Relaxed structures: Fm-3m ScSb(100) on Fm-3m TiN(100)

1 cell of ScSb(100) on 2 of TiN(100), with [01-1] along [001]; the film is strained by +1.9% and +1.9% in the plane and −0.5% along its normal. The learned potential PET-MAD placed the film on the substrate, for up to three pairs of terminations. DFT then relaxed up to 6 Å on each side of the interface, with the rest of the substrate held and the rest of the film rigid, and the same atoms of each slab alone.

The interface (12 N, 4 Sb, 4 Sc and 12 Ti atoms), relaxed in r2SCAN+rVV10:
32
Lattice="2.9929 2.9929 0 -2.9929 2.9929 0 0 0 35.84" pbc="T T F"
N -2.991 2.993 6.899
N 0.001 2.993 6.899
Ti -1.496 4.487 7.082
Ti 1.497 4.487 7.082
Ti -0.002 2.991 9.083
Ti 2.991 2.991 9.083
N -1.497 4.488 9.063
N 1.496 4.488 9.063
Ti 1.494 1.496 11.163
N 0 2.992 11.193
Ti 1.494 4.489 11.163
N 0 5.984 11.193
N 1.493 1.493 13.287
Ti -0.003 2.99 13.309
Ti 2.989 2.99 13.309
N 1.493 4.487 13.255
Ti 1.49 1.491 15.437
N -0.006 2.988 15.44
N 2.987 2.988 15.441
Ti 1.491 4.484 15.358
N 1.491 4.484 17.366
Ti -0.005 2.988 17.489
Ti 2.984 2.985 17.49
N 1.488 1.488 17.681
Sc -1.517 4.467 20.056
Sb 1.466 4.458 20.144
Sb -1.561 4.421 23.037
Sc 1.428 4.417 23.077
Sb 1.431 4.421 25.933
Sc -1.56 4.42 26.016
Sc 1.431 4.425 28.746
Sb -1.559 4.423 29.017

The strained slab of Fm-3m ScSb(100) alone (4 Sb and 4 Sc atoms), relaxed in r2SCAN+rVV10:
8
Lattice="2.9929 2.9929 0 -2.9929 2.9929 0 0 0 22.4" pbc="T T F"
Sb 1.381 4.373 6.707
Sc 1.381 1.381 6.961
Sc 1.381 4.368 9.683
Sb -1.613 4.368 9.795
Sb 1.378 4.363 12.625
Sc -1.612 4.362 12.708
Sc 1.379 4.367 15.437
Sb -1.612 4.365 15.709
